Relaxed surfaces of La2Ti3O9 (P2/m)

Miller indices refer to the conventional cell with roughly a = 12.2 Å, b = 7.8 Å, c = 7.7 Å, beta = 108.4°. A slab's termination, or an adsorbate's site, needn't be the most stable one. Unless it was free, the lattice is the bulk crystal's, which may come from another functional.

A (100) slab (8 La, 36 O and 12 Ti atoms), relaxed in r2SCAN with the first 20 atoms held:
56
Lattice="7.7024 0 0 0 7.7936 0 0 0 25.6881" pbc="T T F"
Ti 0.014 1.888 11.785
Ti 3.855 1.883 11.792
O 4.08 3.897 11.765
Ti 0.014 5.906 11.785
Ti 3.855 5.91 11.792
O 0.197 0 11.909
O 5.789 1.822 12.003
O 1.937 2.203 11.961
O 1.937 5.591 11.961
O 5.789 5.972 12.003
O 7.527 3.897 12.116
O 3.716 0 12.231
La 5.824 0 13.784
O 0 1.782 13.845
O 3.851 2.168 13.845
La 5.761 3.897 13.814
O 3.851 5.625 13.845
O 0 6.012 13.845
La 1.878 0 13.906
La 1.941 3.897 13.875
O 3.889 0 7.594
O 0.017 0 7.729
O 5.807 2.043 7.941
O 5.807 5.75 7.941
O 1.966 2.02 7.951
O 0.044 3.897 8.045
O 1.966 5.774 7.951
Ti 3.807 1.759 8.088
Ti 7.655 1.809 8.079
Ti 3.807 6.034 8.088
Ti 7.655 5.985 8.079
O 3.866 3.897 8.188
La 1.932 3.897 9.584
La 5.761 3.897 9.592
O 3.861 1.866 9.927
O 7.693 2.096 9.925
O 7.693 5.698 9.925
O 3.861 5.928 9.927
O 4.036 0 15.572
O 0.242 3.897 15.575
O 3.525 3.897 15.748
O 7.434 0 15.842
O 1.909 1.783 15.784
O 5.764 2.29 15.785
O 5.764 5.503 15.785
O 1.909 6.011 15.784
Ti 3.846 1.89 15.962
Ti 7.691 1.873 15.984
Ti 3.846 5.903 15.962
Ti 7.691 5.92 15.984
La 1.925 3.897 17.586
O 3.855 2.329 17.732
O 7.695 2.407 17.729
La 5.756 3.897 17.656
O 7.695 5.386 17.729
O 3.855 5.465 17.732

A (010) slab (16 La, 72 O and 24 Ti atoms), relaxed in r2SCAN with the first 44 atoms held:
112
Lattice="7.7024 0 0 -3.8316 11.6811 0 0 0 31.2271" pbc="T T F"
O 0.002 3.883 13.346
O 3.868 7.798 13.346
O 3.851 0 13.445
O 1.937 1.883 13.411
O -1.916 5.841 13.427
O 1.934 9.798 13.411
O 1.935 5.841 13.526
O 3.86 3.889 13.645
O 0.011 7.792 13.645
Ti 0.014 2.06 13.726
Ti 3.855 2.052 13.73
Ti 0.016 9.629 13.73
Ti 3.857 9.621 13.726
O 0 0 13.832
O 5.789 1.842 13.792
Ti 0.012 5.841 13.827
Ti 3.858 5.84 13.827
O -1.918 9.839 13.792
La 5.824 0.061 15.614
O 3.716 1.614 15.614
O 0.197 1.936 15.614
O -0.051 5.656 15.614
O 3.922 6.025 15.614
O 3.674 9.746 15.614
O 0.155 10.067 15.614
La -1.954 11.62 15.614
O 0 0 17.395
O 5.789 1.842 17.435
Ti 0.012 5.841 17.4
Ti 3.858 5.84 17.4
O -1.918 9.839 17.435
Ti 0.014 2.06 17.501
Ti 3.855 2.052 17.497
Ti 0.016 9.629 17.497
Ti 3.857 9.621 17.501
O 3.86 3.889 17.582
O 0.011 7.792 17.582
O 1.935 5.841 17.701
O 3.851 0 17.782
O 1.937 1.883 17.816
O -1.916 5.841 17.8
O 1.934 9.798 17.816
O 0.002 3.883 17.881
O 3.868 7.798 17.881
O 3.788 1.472 7.86
O 0.073 1.557 7.851
O 3.797 10.124 7.851
O 0.083 10.209 7.86
La 5.793 0.03 8.012
La -1.922 11.651 8.012
Ti 0.009 2.026 9.613
Ti 3.85 2.044 9.589
O 1.935 5.841 9.649
Ti 0.02 9.637 9.589
Ti 3.862 9.655 9.613
O 5.779 1.836 9.696
O 3.86 3.917 9.65
O 0.011 7.764 9.65
O -1.908 9.845 9.696
Ti 3.835 5.811 9.838
Ti 0.035 5.87 9.838
O 0 0 9.914
O 1.932 1.855 9.947
O -1.916 5.841 9.868
O 1.939 9.826 9.947
O 0.011 3.905 9.953
O 3.859 7.776 9.953
O 3.851 0 10.081
O 3.758 5.675 11.622
O 0.112 6.006 11.622
La 5.779 0.06 11.747
O -0.18 1.871 11.729
O 4.035 2.171 11.704
La 5.785 3.886 11.744
La -1.914 7.795 11.744
O -0.164 9.511 11.704
O 4.05 9.81 11.729
La -1.908 11.621 11.747
La 1.951 3.857 11.775
La 1.92 7.824 11.775
O 3.83 5.726 19.443
O 0.041 5.955 19.443
O -0.169 1.716 19.494
O 4.072 2.053 19.501
O -0.201 9.628 19.501
O 4.04 9.965 19.494
La 1.964 0.011 19.598
La 1.907 11.67 19.598
La 1.944 4.127 19.669
La 5.774 4.132 19.665
La -1.903 7.549 19.665
La 1.927 7.554 19.669
O 3.851 0 21.224
O 1.937 1.918 21.185
O 1.934 9.763 21.185
Ti -0.028 1.939 21.339
O 0.009 3.807 21.265
O -1.916 5.841 21.333
O 3.862 7.874 21.265
Ti 3.899 9.742 21.339
Ti 3.889 2.027 21.352
O 1.935 5.841 21.362
Ti -0.018 9.655 21.352
O 0 0 21.509
O 5.784 1.898 21.511
O 3.849 3.83 21.492
O 0.021 7.851 21.492
O -1.914 9.783 21.511
Ti 0.014 5.806 21.981
Ti 3.857 5.875 21.981
O 0.005 5.682 23.588
O 3.866 5.999 23.588
